Relaxed point defects in La2Ga6Al (P-3m1)

Each is one defect in a periodic cell, named by the atoms that it adds and removes. Nearby atoms may have rearranged, and its site needn't be the most stable one. Unless it was free, the lattice is the bulk crystal's, which may come from another functional.

One interstitial H atom (Al4Ga24HLa8), relaxed in r2SCAN with the lattice free:
37
Lattice="-12.3075 0 0 -18.4612 -0.016 -5.7508 -36.9225 -10.5371 -11.5314" pbc="T T T"
Ga -59.925 -9.605 -15.356
Ga -57.022 -9.605 -15.356
Ga -53.732 -9.583 -15.335
Ga -50.908 -9.583 -15.335
Ga -55.409 -8.661 -13.479
Ga -49.231 -8.661 -13.479
La -46.166 -8.769 -12.418
La -40.012 -8.722 -12.404
Al -49.165 -10.517 -11.517
Al -43.167 -10.517 -11.517
La -43.095 -7.012 -10.653
La -36.929 -7.012 -10.653
Ga -40.012 -7.123 -9.597
Ga -33.858 -7.117 -9.583
Ga -41.618 -4.336 -9.602
Ga -38.406 -4.336 -9.602
Ga -35.501 -4.326 -9.593
Ga -32.215 -4.326 -9.593
Ga -35.51 -6.182 -7.729
Ga -32.207 -6.182 -7.729
Ga -29.331 -6.181 -7.722
Ga -26.078 -6.181 -7.722
Ga -33.858 -3.362 -7.749
Ga -27.705 -3.391 -7.721
La -30.787 -3.497 -6.664
La -24.622 -3.497 -6.664
Al -27.705 -5.246 -5.78
Al -21.551 -5.236 -5.809
La -27.705 -1.749 -4.887
La -21.551 -1.732 -4.947
Ga -24.575 -1.925 -3.869
Ga -18.527 -1.925 -3.869
Ga -17.013 -0.897 -1.978
Ga -13.781 -0.897 -1.979
Ga -10.661 -0.933 -1.968
Ga -7.825 -0.933 -1.968
H -15.397 -0.442 -1.13

One interstitial N atom (Al8Ga48La16N), relaxed in r2SCAN with the lattice free:
73
Lattice="-12.067 0 0 -18.1004 -10.594 0.0098 -18.1004 -10.6044 11.6389" pbc="T T T"
N -21.101 -7.023 0.529
La -23.901 -7.055 0.836
La -18.302 -7.055 0.836
La -15.068 -1.818 0.855
La -9.035 -1.72 0.879
Ga -25.701 -9.604 1.946
Ga -16.502 -9.604 1.946
Ga -15.068 -7.166 1.944
Ga -22.539 -9.785 2.013
Ga -19.664 -9.784 2.013
Ga -16.696 -4.388 1.952
Ga -13.44 -4.388 1.952
Ga -10.649 -4.294 1.98
Ga -7.42 -4.294 1.98
Ga -12.029 -1.91 1.954
Ga -6.04 -1.91 1.954
Ga -21.101 -7.482 2.34
Ga -33.168 -14.037 3.831
Ga -28.543 -11.495 3.837
Ga -25.727 -11.495 3.837
Ga -16.69 -6.251 3.824
Ga -13.446 -6.251 3.824
Ga -19.448 -6.185 3.849
Ga -10.688 -6.185 3.849
Ga -27.135 -13.965 3.863
Ga -31.754 -11.577 3.866
Ga -22.516 -11.577 3.866
Ga -24.125 -8.733 3.855
Ga -18.078 -8.733 3.855
La -30.158 -14.114 4.935
La -24.112 -14.114 4.935
La -15.068 -8.815 4.936
La -21.101 -8.873 4.989
Al -30.145 -10.601 5.827
Al -24.124 -10.601 5.827
Al -15.068 -5.305 5.789
Al -9.035 -5.277 5.785
La -33.168 -12.366 6.713
La -27.135 -12.327 6.679
La -24.115 -7.061 6.674
La -18.088 -7.061 6.674
Ga -28.744 -14.91 7.735
Ga -25.526 -14.91 7.735
Ga -21.101 -7.169 7.737
Ga -34.768 -14.974 7.783
Ga -31.568 -14.974 7.783
Ga -30.137 -12.479 7.773
Ga -24.133 -12.479 7.773
Ga -22.525 -9.665 7.782
Ga -19.678 -9.665 7.782
Ga -25.732 -9.639 7.785
Ga -16.471 -9.639 7.785
Ga -15.068 -7.169 7.771
Ga -37.583 -16.762 9.569
Ga -28.754 -16.762 9.569
Ga -27.135 -14.007 9.648
Ga -31.757 -11.58 9.647
Ga -22.513 -11.58 9.647
Ga -42.219 -19.313 9.671
Ga -36.185 -19.313 9.671
Ga -34.774 -16.849 9.678
Ga -31.563 -16.849 9.678
Ga -33.168 -14.061 9.677
Ga -28.53 -11.535 9.657
Ga -25.74 -11.535 9.657
La -39.202 -19.445 10.685
La -33.168 -19.411 10.773
La -36.204 -14.146 10.75
La -30.133 -14.146 10.75
Al -33.168 -15.916 11.642
Al -27.135 -15.848 11.637
Al -30.154 -10.633 11.617
Al -24.116 -10.633 11.617

One interstitial B atom (Al8BGa48La16), relaxed in r2SCAN with the lattice free:
73
Lattice="6.1139 -10.5896 0 0 21.1791 -0.0001 0 21.1791 11.5109" pbc="T T T"
La 3.059 -1.729 0.879
La 0.034 3.511 0.879
La 6.084 3.511 0.879
La 3.059 8.824 0.869
B 3.059 1.764 1.698
Ga 4.662 -4.37 1.924
Ga 6.112 -1.858 1.937
Ga 1.449 6.22 1.937
Ga 4.669 6.22 1.937
Ga 1.609 11.52 1.937
Ga 4.509 11.52 1.937
Ga 3.059 14.032 1.924
Ga 1.455 16.809 1.924
Ga 0.005 19.321 1.937
Ga 4.821 0.747 2.038
Ga 3.059 3.799 2.038
Ga 1.296 21.926 2.038
Ga 3.059 7.195 3.796
Ga 1.648 9.638 3.796
Ga 4.469 9.638 3.796
Ga 1.453 14.957 3.806
Ga 4.665 14.957 3.806
Ga 3.059 17.738 3.806
Ga 4.79 4.385 3.859
Ga 0.08 12.542 3.858
Ga 6.038 12.542 3.858
Ga 1.655 20.134 3.858
Ga 4.463 20.134 3.858
Ga 1.328 25.564 3.858
La 3.059 22.943 4.655
La 3.059 12.357 4.881
La 0.005 17.647 4.881
La 6.113 17.647 4.881
Al 3.059 5.303 5.725
Al 0.01 10.584 5.725
Al 6.108 10.584 5.725
Al 3.059 15.884 5.759
La 3.059 8.824 6.603
La 0.005 14.12 6.664
La 6.113 14.12 6.664
La 3.059 19.41 6.664
Ga 1.623 22.114 7.649
Ga 4.494 22.114 7.649
Ga 3.059 24.601 7.649
Ga 4.673 6.236 7.686
Ga 6.107 8.72 7.686
Ga 1.625 11.516 7.686
Ga 4.493 11.516 7.686
Ga 3.059 14.019 7.712
Ga 1.444 16.816 7.712
Ga 4.673 16.816 7.712
Ga 1.444 27.415 7.686
Ga 0.011 29.899 7.686
Ga 3.059 28.4 9.526
Ga 1.671 30.804 9.526
Ga 4.447 30.804 9.526
Ga 6.109 12.467 9.557
Ga 4.694 14.939 9.579
Ga 3.059 17.772 9.579
Ga 1.625 20.233 9.557
Ga 4.493 20.233 9.557
Ga 1.429 25.54 9.557
Ga 4.689 25.54 9.557
Ga 0.009 33.646 9.556
Ga 1.423 36.118 9.579
La 3.059 22.943 10.488
La 6.113 17.647 10.626
La 3.059 33.537 10.626
La 0.005 38.826 10.626
Al 3.059 26.592 11.439
Al 0.105 31.708 11.439
Al 6.013 31.708 11.439
Al 3.059 15.884 11.494

One interstitial F atom (Al8FGa48La16), relaxed in r2SCAN with the lattice free:
73
Lattice="-6.074 10.5794 -0.0114 18.273 -10.55 0.0228 -18.2836 10.5561 -11.5953" pbc="T T T"
Al -9.157 5.292 -11.571
Al -3.054 5.3 -11.574
Al -6.098 10.589 -11.571
La -9.128 8.807 -10.782
La -6.097 3.521 -10.686
La -15.233 8.795 -10.698
La -18.274 14.087 -10.682
Ga -10.841 6.391 -9.744
Ga -12.175 8.728 -9.663
Ga -10.583 11.485 -9.663
Ga -7.893 11.498 -9.744
Ga -3.031 3.43 -9.615
Ga -7.527 6.216 -9.623
Ga -4.669 6.232 -9.616
Ga -6.084 8.716 -9.623
Ga -16.636 11.518 -9.631
Ga -13.817 11.514 -9.623
Ga -15.23 13.953 -9.631
Ga -19.696 16.765 -9.638
Ga -0.195 1.581 -7.865
Ga -16.677 15.233 -7.888
Ga -9.139 7.224 -7.789
Ga -10.541 9.623 -7.775
Ga -7.763 9.608 -7.789
Ga -12.122 12.439 -7.771
Ga -13.609 14.92 -7.758
Ga 4.502 -0.967 -7.748
Ga 1.61 -0.919 -7.735
Ga -4.626 4.344 -7.747
Ga -1.355 4.319 -7.726
Ga -3.012 7.14 -7.747
La -3.024 1.762 -6.66
La -6.07 7.041 -6.689
La 0.024 7.043 -6.66
La 3.221 1.677 -6.612
F 1.244 2.818 -6.594
Al -3.004 5.271 -5.792
Al -9.083 5.387 -5.788
Al -12.13 10.54 -5.812
Al -6.144 10.478 -5.788
La -6.087 3.522 -4.908
La -9.139 8.813 -4.902
La -3.031 8.816 -4.908
La -0.011 3.543 -4.745
Ga 7.535 -4.327 -3.805
Ga 6.087 -1.854 -3.822
Ga 1.614 0.898 -3.817
Ga 4.519 0.927 -3.812
Ga -3.064 3.427 -3.817
Ga 3.092 3.459 -3.817
Ga -7.483 6.228 -3.829
Ga -4.645 6.219 -3.847
Ga -1.437 6.245 -3.817
Ga -6.072 8.671 -3.829
Ga -10.562 11.51 -3.845
Ga -7.695 11.493 -3.828
Ga 7.712 -0.916 -1.954
Ga 10.76 -6.202 -1.926
Ga 13.59 -6.189 -1.925
Ga 9.158 -3.403 -1.943
Ga 4.458 -0.933 -1.946
Ga 10.589 -0.924 -1.943
Ga 0.008 1.865 -1.927
Ga 6.1 1.911 -1.946
Ga -1.442 4.37 -1.925
Ga 1.451 4.366 -1.927
Ga -3.055 7.18 -1.948
Ga -4.459 9.638 -1.949
La 15.221 -8.785 -0.913
La 12.192 -3.502 -0.853
La 3.053 1.774 -0.886
La 0.008 7.066 -0.936
Al 6.074 0.03 -0.011

One interstitial He atom (Al8Ga48HeLa16), relaxed in r2SCAN with the lattice free:
73
Lattice="6.078 10.5269 0.0001 -0.0484 21.0819 0.0305 -0.0769 21.0983 11.606" pbc="T T T"
La 3.02 8.759 0.863
La 6.058 14.026 0.881
La 2.995 19.308 0.901
La 6.031 24.567 0.898
Ga 1.388 6.212 1.925
Ga -0.017 8.646 1.942
Ga 4.4 11.447 1.914
Ga 1.607 11.454 1.938
Ga 1.558 21.995 1.946
Ga 4.455 21.973 1.939
Ga 3.014 13.935 1.967
Ga 1.368 16.736 1.963
Ga 4.62 16.713 1.966
Ga 2.986 24.473 1.951
Ga 4.595 27.277 1.969
Ga 6.007 29.724 1.971
Ga 0.021 12.392 3.807
Ga 1.38 14.867 3.841
Ga 2.992 17.658 3.839
Ga 1.543 20.125 3.836
Ga 4.447 20.082 3.811
Ga 4.606 25.423 3.834
Ga 1.358 25.453 3.81
Ga 2.953 28.199 3.847
Ga 4.372 30.673 3.842
Ga 5.953 33.409 3.792
Ga 1.539 30.674 3.858
Ga 4.595 35.929 3.896
La 3.118 22.762 4.75
La 6.008 28.094 4.917
La 2.967 33.372 4.949
La 5.988 38.623 4.947
Al 2.975 15.808 5.801
Al 6.033 21.061 5.78
He 1.395 23.624 5.81
Al 2.961 26.344 5.806
Al 5.978 31.569 5.806
La 2.967 19.336 6.663
La 6.004 24.577 6.665
La 2.954 29.858 6.695
La 5.858 35.216 6.859
Ga 4.365 22.026 7.715
Ga 1.344 16.75 7.754
Ga 1.504 21.937 7.822
Ga 2.993 24.513 7.803
Ga 1.341 27.308 7.778
Ga 4.571 27.264 7.765
Ga 6.005 29.73 7.77
Ga 4.362 32.533 7.776
Ga 1.501 32.555 7.773
Ga 2.874 35.027 7.801
Ga 4.504 37.876 7.805
Ga 5.968 40.29 7.771
Ga 2.952 28.226 9.643
Ga 1.514 30.687 9.649
Ga 4.365 30.671 9.641
Ga 4.345 41.24 9.644
Ga 5.947 44.019 9.646
Ga 1.328 25.43 9.66
Ga 5.974 33.482 9.665
Ga 1.279 35.97 9.67
Ga 4.507 35.979 9.672
Ga 2.899 38.779 9.674
Ga 1.497 41.194 9.698
Ga 4.548 46.497 9.688
La 2.929 33.382 10.711
La 5.966 38.641 10.715
La 2.901 43.921 10.73
La 5.936 49.183 10.75
Al 2.952 26.361 11.594
Al 5.977 31.6 11.594
Al 2.916 36.9 11.618
Al 5.971 42.154 11.6

One interstitial C atom (Al8CGa48La16), relaxed in r2SCAN with the lattice free:
73
Lattice="6.1082 -10.5796 0 0 21.1593 -0.0001 0 21.1593 11.5117" pbc="T T T"
La 3.062 -1.748 0.862
La 0.013 3.533 0.862
La 3.062 8.826 0.867
La 0.003 14.113 0.862
C 3.062 1.773 1.693
Ga 4.673 -4.35 1.921
Ga 1.412 6.257 1.924
Ga 4.712 6.257 1.924
Ga 0.013 8.682 1.924
Ga 1.662 11.539 1.924
Ga 4.462 11.539 1.924
Ga 3.062 14.019 1.92
Ga 1.451 16.809 1.92
Ga 0.003 19.261 1.924
Ga 4.773 0.785 2.012
Ga 3.062 3.749 2.012
Ga 1.351 21.944 2.012
Ga 4.784 4.399 3.825
Ga 3.062 7.175 3.788
Ga 1.632 9.651 3.788
Ga 4.492 9.651 3.788
Ga 0.088 12.531 3.825
Ga 6.036 12.531 3.825
Ga 1.458 14.953 3.806
Ga 4.666 14.953 3.806
Ga 3.062 17.731 3.806
Ga 1.649 20.129 3.825
Ga 4.475 20.129 3.825
Ga 1.34 25.558 3.825
La 3.062 22.932 4.578
La 3.062 12.358 4.872
La 0.013 17.64 4.872
La 0.003 28.219 4.872
Al 6.106 0.016 5.724
Al 3.062 5.287 5.724
Al 0.018 21.175 5.724
Al 3.062 15.879 5.755
La 3.062 8.826 6.597
La 0.011 14.118 6.644
La 3.062 19.402 6.644
La 0.005 24.697 6.644
Ga 4.678 6.237 7.68
Ga 1.628 11.52 7.68
Ga 4.496 11.52 7.68
Ga 3.062 14.004 7.701
Ga 1.438 16.817 7.701
Ga 4.686 16.817 7.701
Ga 0.004 19.3 7.68
Ga 1.656 22.12 7.652
Ga 4.468 22.12 7.652
Ga 3.062 24.556 7.652
Ga 1.446 27.397 7.68
Ga 0.012 29.88 7.68
Ga 3.062 28.36 9.532
Ga 1.655 30.798 9.532
Ga 4.469 30.798 9.532
Ga 4.689 14.94 9.561
Ga 3.062 17.758 9.561
Ga 1.632 20.244 9.554
Ga 4.492 20.244 9.554
Ga 0.019 23.039 9.554
Ga 6.105 23.039 9.554
Ga 1.448 25.515 9.554
Ga 4.676 25.515 9.554
Ga 1.435 36.099 9.56
La 0.007 28.221 10.605
La 3.062 33.513 10.605
La 0.009 38.801 10.605
La 3.062 22.932 10.661
Al 3.062 15.879 11.495
Al 3.062 26.547 11.469
Al 0.084 31.705 11.469
Al 6.04 31.705 11.469

One interstitial O atom (Al8Ga48La16O), relaxed in r2SCAN with the lattice free:
73
Lattice="-12.1098 0.0119 0.0027 -18.1543 -10.5595 0.0091 -18.1569 -10.5648 11.6079" pbc="T T T"
Al -9.081 -5.275 0.016
O -15.323 -6.914 0.569
La -18.013 -7.018 0.87
La -12.161 -7.03 0.889
La -9.081 -1.785 0.874
La -3.026 -1.713 0.89
Ga -28.694 -9.714 2.011
Ga -25.797 -9.677 1.98
Ga -22.611 -9.586 1.965
Ga -19.749 -9.571 1.959
Ga -21.177 -7.134 1.959
Ga -19.57 -4.344 1.968
Ga -16.76 -4.267 1.983
Ga -13.537 -4.302 1.971
Ga -10.709 -4.338 1.962
Ga -12.134 -1.884 1.96
Ga -6.032 -1.893 1.961
Ga -15.103 -7.435 2.365
Ga -27.239 -13.959 3.84
Ga -25.816 -11.477 3.849
Ga -22.593 -11.455 3.849
Ga -19.768 -11.457 3.843
Ga -19.564 -6.207 3.839
Ga -10.693 -6.213 3.832
Ga -33.289 -13.908 3.863
Ga -28.659 -11.499 3.869
Ga -24.198 -8.688 3.866
Ga -18.17 -8.693 3.866
Ga -13.452 -6.153 3.861
Ga -16.799 -6.148 3.853
La -30.257 -14.049 4.933
La -24.221 -14.046 4.927
La -21.188 -8.773 4.941
La -27.248 -8.808 5.005
Al -33.292 -15.806 5.793
Al -18.168 -10.552 5.827
Al -24.199 -10.542 5.826
Al -9.081 -5.272 5.786
La -27.237 -12.298 6.699
La -21.18 -12.282 6.683
La -18.163 -7.016 6.678
La -12.107 -7.024 6.687
Ga -34.909 -14.842 7.73
Ga -15.135 -7.124 7.738
Ga -31.681 -14.865 7.751
Ga -28.838 -14.894 7.768
Ga -25.637 -14.9 7.771
Ga -30.27 -12.417 7.771
Ga -24.204 -12.417 7.766
Ga -25.809 -9.606 7.784
Ga -22.598 -9.594 7.784
Ga -19.772 -9.595 7.781
Ga -16.563 -9.616 7.784
Ga -21.191 -7.127 7.763
Ga -34.932 -16.689 9.558
Ga -31.67 -16.723 9.601
Ga -33.298 -13.91 9.632
Ga -28.657 -11.507 9.648
Ga -25.822 -11.509 9.642
Ga -22.587 -11.482 9.646
Ga -19.779 -11.484 9.643
Ga -42.369 -19.213 9.673
Ga -36.314 -19.213 9.667
Ga -37.747 -16.761 9.663
Ga -28.841 -16.767 9.656
Ga -27.241 -13.983 9.665
La -33.293 -19.364 10.667
La -36.31 -14.072 10.735
La -30.286 -14.085 10.736
La -39.339 -19.332 10.752
Al -33.317 -15.756 11.591
Al -30.275 -10.563 11.6
Al -24.205 -10.574 11.601

One interstitial P atom (Al8Ga48La16P), relaxed in r2SCAN with the lattice free:
73
Lattice="6.1418 -10.638 0.0001 0 21.2759 -0.0001 0 21.276 11.53" pbc="T T T"
Al 3.098 5.333 0.038
Al 3.047 15.971 0.038
Al 0.002 21.246 0.038
La 3.082 -1.769 0.841
La 3.064 8.869 0.841
La 0.002 14.173 0.841
La 0.002 3.545 1.122
Ga 4.764 -4.221 1.857
Ga 1.799 0.915 1.857
Ga 4.547 0.921 1.939
Ga 3.178 3.304 1.857
Ga 1.382 6.417 1.857
Ga 0.002 8.794 1.939
Ga 1.599 11.559 1.938
Ga 4.347 11.553 1.857
Ga 2.967 13.942 1.857
Ga 4.724 6.271 1.968
Ga 1.422 16.909 1.968
Ga 0.002 19.369 1.968
Ga 1.98 4.687 3.612
Ga 4.166 15.325 3.611
Ga 0.002 22.537 3.611
Ga 4.75 4.353 3.814
Ga 3.075 7.253 3.814
Ga 1.611 9.708 3.83
Ga 4.469 9.668 3.814
Ga 0.002 12.495 3.83
Ga 1.396 14.991 3.814
Ga 3.071 17.891 3.814
Ga 1.677 20.306 3.814
Ga 4.535 20.346 3.83
P 0.002 24.821 4.206
La 3.127 12.442 4.88
La 0.002 17.729 4.893
La 3.019 23.08 4.88
La 0.002 28.305 4.88
Al 3.195 5.389 5.828
Al 2.951 16.027 5.828
Al 0.002 21.135 5.828
Al 0.002 31.913 5.774
La 3.066 8.868 6.655
La 0.002 14.175 6.655
La 3.08 19.506 6.655
La 0.002 24.821 7.052
Ga 4.754 6.289 7.745
Ga 1.644 11.585 7.682
Ga 4.502 11.553 7.717
Ga 3.045 14.076 7.717
Ga 1.391 16.927 7.745
Ga 4.687 16.921 7.717
Ga 0.002 19.334 7.745
Ga 1.644 22.191 7.717
Ga 4.502 22.223 7.682
Ga 3.101 24.714 7.717
Ga 1.459 27.559 7.717
Ga 0.002 30.017 7.682
Ga 3.051 17.83 9.589
Ga 1.614 20.319 9.589
Ga 4.529 20.343 9.552
Ga 4.707 25.676 9.589
Ga 3.095 28.468 9.589
Ga 1.617 30.981 9.552
Ga 4.532 30.957 9.589
Ga 0.002 33.778 9.552
Ga 1.439 36.314 9.589
Ga 4.643 15.05 9.673
Ga 0.002 23.088 9.673
Ga 1.503 25.688 9.673
La 3.08 23.044 10.574
La 0.002 28.375 10.574
La 3.066 33.682 10.574
La 0.002 39.005 10.688
Al 0.002 31.913 11.506

One interstitial Cl atom (Al8ClGa48La16), relaxed in r2SCAN with the lattice free:
73
Lattice="6.1491 -10.5698 -0.0161 0.0646 21.1765 -0.0049 0.0302 21.1742 11.5802" pbc="T T T"
Al 3.159 15.896 0.011
La 3.041 8.842 0.821
La 0.09 14.217 0.762
La 3.062 -1.631 0.93
La 0.089 3.49 0.856
Cl 1.721 1.033 1.008
Ga 4.828 -4.337 1.835
Ga 4.753 1.182 1.82
Ga 0.057 8.641 1.833
Ga 6.06 8.64 1.827
Ga 1.359 16.895 1.822
Ga 1.467 6.245 1.926
Ga 4.712 6.287 1.914
Ga 1.683 11.596 1.935
Ga 3.137 14.015 1.934
Ga 3.271 3.62 1.956
Ga 4.518 11.582 1.981
Ga 0.937 20.816 3.494
Ga 4.985 -0.581 3.611
Ga 3.124 17.323 3.621
Ga 4.828 4.47 3.844
Ga 3.091 7.216 3.805
Ga 1.625 9.703 3.792
Ga 4.445 9.675 3.817
Ga 0.07 12.551 3.84
Ga 1.506 15.038 3.778
Ga 4.759 14.984 3.794
Ga 1.523 25.478 3.765
Ga 6.129 12.563 3.865
Ga 2.898 19.664 4.16
La 6.176 17.706 4.823
La 3.142 22.918 4.833
La 3.083 12.433 4.925
La 0.114 17.778 4.893
Al 3.073 5.329 5.724
Al 0.122 10.686 5.835
Al 3.142 15.845 5.821
Al 5.996 10.734 5.856
La 6.172 3.605 6.641
La 3.048 8.845 6.625
La 6.192 14.169 6.658
La 3.126 19.455 7.102
Ga 4.739 6.316 7.642
Ga 6.122 8.801 7.719
Ga 1.714 11.607 7.726
Ga 1.472 16.843 7.728
Ga 4.793 16.842 7.728
Ga 1.66 22.185 7.691
Ga 4.644 22.189 7.685
Ga 3.152 24.664 7.651
Ga 1.5 27.433 7.679
Ga 0.096 29.899 7.713
Ga 4.464 11.6 7.77
Ga 3.121 14.03 7.753
Ga 4.791 25.679 9.523
Ga 3.134 28.355 9.544
Ga 4.419 30.804 9.534
Ga 6.18 12.462 9.593
Ga 1.515 14.998 9.599
Ga 4.75 14.969 9.621
Ga 1.498 25.554 9.577
Ga 1.684 30.889 9.566
Ga 0.18 33.68 9.564
Ga 3.123 17.715 9.678
Ga 4.666 20.323 9.652
Ga 1.53 20.38 9.656
La 3.303 23.065 10.429
La 6.2 17.682 10.6
La 0.098 38.912 10.596
La 3.197 33.579 10.701
Al 3.129 26.528 11.509
Al 5.922 31.673 11.479
Al 0.142 31.811 11.543

One interstitial S atom (Al8Ga48La16S), relaxed in r2SCAN with the lattice free:
73
Lattice="6.1463 -10.6457 0 0 21.2915 -0.0001 0 21.2915 11.5173" pbc="T T T"
Al 3.085 5.328 0.016
Al 3.065 15.974 0.016
Al 0.002 21.279 0.016
La 3.085 -1.769 0.83
La 3.065 8.876 0.83
La 0.002 14.182 0.83
La 0.002 3.548 1.067
Ga 4.774 -4.231 1.852
Ga 1.798 0.924 1.852
Ga 4.55 0.922 1.929
Ga 3.172 3.305 1.852
Ga 1.376 6.415 1.852
Ga 0.002 8.799 1.929
Ga 1.6 11.568 1.929
Ga 4.353 11.57 1.852
Ga 2.978 13.95 1.852
Ga 4.708 6.265 1.96
Ga 1.442 16.911 1.96
Ga 0.002 19.405 1.96
Ga 2.034 4.721 3.607
Ga 4.116 15.367 3.607
Ga 0.002 22.493 3.607
Ga 4.792 4.34 3.807
Ga 3.083 7.3 3.807
Ga 4.439 9.65 3.807
Ga 1.62 9.711 3.819
Ga 0.002 12.514 3.819
Ga 1.359 14.985 3.807
Ga 3.068 17.946 3.807
Ga 1.711 20.295 3.807
Ga 4.53 20.356 3.819
S 0.002 24.839 4.147
La 3.115 12.442 4.874
La 0.002 17.742 4.885
La 3.035 23.088 4.874
La 0.002 28.342 4.874
Al 3.195 5.391 5.814
Al 0.002 10.645 5.759
Al 2.956 16.037 5.814
Al 0.002 21.153 5.814
La 3.069 8.875 6.657
La 0.002 14.186 6.657
La 3.082 19.52 6.657
La 0.002 24.839 6.976
Ga 4.753 6.291 7.731
Ga 1.645 11.594 7.673
Ga 4.51 11.567 7.701
Ga 3.055 14.088 7.701
Ga 1.397 16.937 7.731
Ga 4.693 16.925 7.701
Ga 0.002 19.353 7.731
Ga 1.64 22.213 7.701
Ga 4.505 22.239 7.672
Ga 3.096 24.734 7.701
Ga 1.458 27.571 7.701
Ga 0.002 30.039 7.672
Ga 4.53 20.356 9.538
Ga 1.62 31.002 9.538
Ga 0.002 33.805 9.538
Ga 4.677 15.043 9.642
Ga 3.054 17.846 9.572
Ga 1.618 20.333 9.572
Ga 0.002 23.141 9.642
Ga 1.473 25.689 9.642
Ga 4.712 25.693 9.572
Ga 3.096 28.492 9.572
Ga 4.532 30.979 9.572
Ga 1.438 36.339 9.572
La 3.086 23.059 10.555
La 0.002 28.4 10.555
La 3.064 33.705 10.555
La 0.002 39.034 10.676
Al 0.002 31.937 11.486
